Relaxed structures from a DFT study of Ca on Al's site at the intrinsic stacking fault on (111) in AlSb (F-43m)

They can include metastable forms, forms that only their symmetry keeps from distorting, and reference structures, such as a clean host or a free molecule. Many lattices were held, and may come from another functional. Learned potentials proposed many of the starting structures, and made any amorphous part.

A periodic cell with the fault and a point defect at one site (95 Al, 1 Ca and 96 Sb atoms, charge -1), relaxed in r2SCAN:
192
Lattice="13.1117 -7.5701 0 0 15.1401 0 0 0 28.5801" pbc="T T T"
Ca 0.004 0 0.021
Sb 6.553 -3.783 2.657
Sb 10.933 -3.791 2.65
Sb 4.361 -0.001 2.65
Sb 8.741 0.002 2.666
Sb 2.179 3.779 2.65
Sb 6.558 3.788 2.657
Sb 10.929 3.795 2.65
Sb -0.001 7.568 2.657
Sb 4.37 7.571 2.666
Sb 8.75 7.569 2.65
Sb 2.182 11.365 2.651
Sb 0 0.001 2.984
Al 8.744 -5.047 3.539
Al 6.547 -1.256 3.545
Al 10.927 -1.27 3.545
Al 4.368 2.523 3.54
Al 8.749 2.53 3.545
Al 2.184 6.3 3.545
Al 6.564 6.314 3.545
Al 0 10.097 3.54
Al 4.362 10.1 3.545
Al 2.202 -1.27 3.625
Al 0 2.544 3.625
Al 10.91 6.3 3.625
Sb 8.743 -5.047 6.223
Sb 6.558 -1.265 6.229
Sb 10.929 -1.256 6.229
Sb 4.368 2.523 6.223
Sb 8.736 2.525 6.229
Sb 2.182 6.314 6.229
Sb 6.553 6.305 6.229
Sb -0.001 10.097 6.223
Sb 4.375 10.095 6.229
Sb 2.224 -1.283 6.291
Sb 0 2.569 6.291
Sb 10.887 6.287 6.291
Al 10.927 -6.308 7.123
Al 8.745 -2.523 7.113
Al 2.185 1.262 7.123
Al 6.553 1.259 7.114
Al 10.924 1.267 7.114
Al 4.366 5.047 7.114
Al 2.187 8.837 7.114
Al 6.558 8.829 7.113
Al 0 12.618 7.123
Al 4.397 -2.538 7.161
Al 8.714 5.032 7.161
Al 0 5.079 7.161
Sb 10.923 -6.306 9.8
Sb 4.386 -2.532 9.828
Sb 8.742 -2.523 9.793
Sb 2.187 1.264 9.8
Sb 6.554 1.261 9.793
Sb 10.925 1.264 9.793
Sb 4.368 5.047 9.793
Sb 8.725 5.038 9.828
Sb 0 5.066 9.828
Sb 2.185 8.834 9.793
Sb 6.557 8.831 9.793
Sb -0.001 12.614 9.8
Al 6.569 -3.792 10.708
Al 10.925 -3.783 10.696
Al 0 0.001 10.691
Al 4.372 0.001 10.696
Al 8.741 0.001 10.69
Al 2.186 3.787 10.696
Al 6.542 3.778 10.709
Al 10.925 3.784 10.696
Al 0 7.587 10.709
Al 4.37 7.571 10.69
Al 8.739 7.571 10.696
Al 2.186 11.354 10.696
Sb 6.562 -3.789 13.391
Sb 10.924 -3.786 13.381
Sb -0.001 0 13.378
Sb 4.37 0.002 13.381
Sb 8.741 0 13.378
Sb 2.187 3.784 13.381
Sb 6.549 3.781 13.392
Sb 10.928 3.783 13.381
Sb -0.001 7.577 13.392
Sb 4.37 7.57 13.378
Sb 8.74 7.573 13.381
Sb 2.183 11.354 13.381
Al 10.927 -6.309 14.282
Al 4.369 -2.523 14.271
Al 8.743 -2.521 14.286
Al 2.183 1.261 14.282
Al 6.556 1.258 14.287
Al 10.922 1.263 14.287
Al -0.001 5.046 14.271
Al 4.367 5.049 14.287
Al 8.741 5.047 14.271
Al 2.188 8.833 14.287
Al 6.554 8.828 14.286
Al -0.001 12.618 14.283
Sb 10.928 -6.309 16.966
Sb 4.365 -2.52 16.952
Sb 8.742 -2.521 16.969
Sb 2.185 1.261 16.966
Sb 6.557 1.261 16.969
Sb 10.925 1.261 16.969
Sb 0 5.04 16.952
Sb 4.37 5.049 16.969
Sb 8.747 5.05 16.952
Sb 2.187 8.831 16.969
Sb 6.555 8.831 16.969
Sb 0 12.618 16.966
Al 6.546 -3.779 17.846
Al 6.566 3.791 17.846
Al 0 7.559 17.846
Al 10.929 -3.785 17.859
Al 0 0 17.867
Al 4.37 -0.002 17.86
Al 8.741 0 17.869
Al 2.184 3.785 17.859
Al 10.926 3.787 17.86
Al 4.371 7.57 17.869
Al 8.743 7.569 17.859
Al 2.187 11.357 17.86
Sb 6.535 -3.773 20.511
Sb 10.927 -3.788 20.528
Sb 0.001 0 20.538
Sb 4.368 0.002 20.528
Sb 8.741 0 20.54
Sb 2.186 3.782 20.528
Sb 6.578 3.798 20.511
Sb 10.93 3.786 20.528
Sb 0 7.545 20.511
Sb 4.371 7.57 20.54
Sb 8.744 7.572 20.528
Sb 2.183 11.356 20.528
Al 8.718 -5.033 21.386
Al 2.186 -1.262 21.436
Al 6.551 -1.257 21.429
Al 10.925 -1.269 21.429
Al 0.001 2.524 21.436
Al 4.396 2.538 21.386
Al 8.748 2.526 21.429
Al 2.187 6.301 21.429
Al 6.562 6.313 21.429
Al 10.927 6.308 21.436
Al 0 10.065 21.386
Al 4.364 10.096 21.429
Sb 8.706 -5.026 24.041
Sb 4.407 2.545 24.041
Sb 0 10.053 24.041
Sb 2.179 -1.258 24.106
Sb 6.549 -1.255 24.102
Sb 10.925 -1.271 24.102
Sb 0.001 2.516 24.106
Sb 8.75 2.528 24.102
Sb 2.186 6.299 24.102
Sb 6.564 6.315 24.102
Sb 10.934 6.312 24.106
Sb 4.362 10.097 24.102
Al 10.875 -6.278 24.953
Al 4.363 -2.518 25.001
Al 8.731 -2.523 24.991
Al 2.239 1.292 24.952
Al 6.562 1.271 24.991
Al 10.931 1.253 24.991
Al 0 5.037 25.001
Al 4.381 5.048 24.991
Al 8.75 5.052 25.001
Al 2.181 8.823 24.991
Al 6.551 8.841 24.991
Al 0.001 12.556 24.953
Sb 10.711 -6.183 27.568
Sb 2.405 1.389 27.567
Sb 0 12.366 27.567
Sb 4.353 -2.513 27.676
Sb 8.702 -2.488 27.668
Sb 10.916 1.211 27.669
Sb 6.606 1.28 27.669
Sb 0 5.027 27.676
Sb 4.41 5.082 27.669
Sb 8.758 5.058 27.676
Sb 2.195 8.78 27.669
Sb 6.506 8.849 27.668
Al 10.874 -3.753 28.539
Al 4.425 0.03 28.539
Al 10.925 3.725 28.539
Al 2.237 3.818 28.539
Al 8.688 7.601 28.539
Al 2.187 11.294 28.539
Al 6.538 -3.774 28.555
Al 8.741 0 28.565
Al 6.574 3.796 28.555
Al 0 7.55 28.555
Al 4.371 7.571 28.565
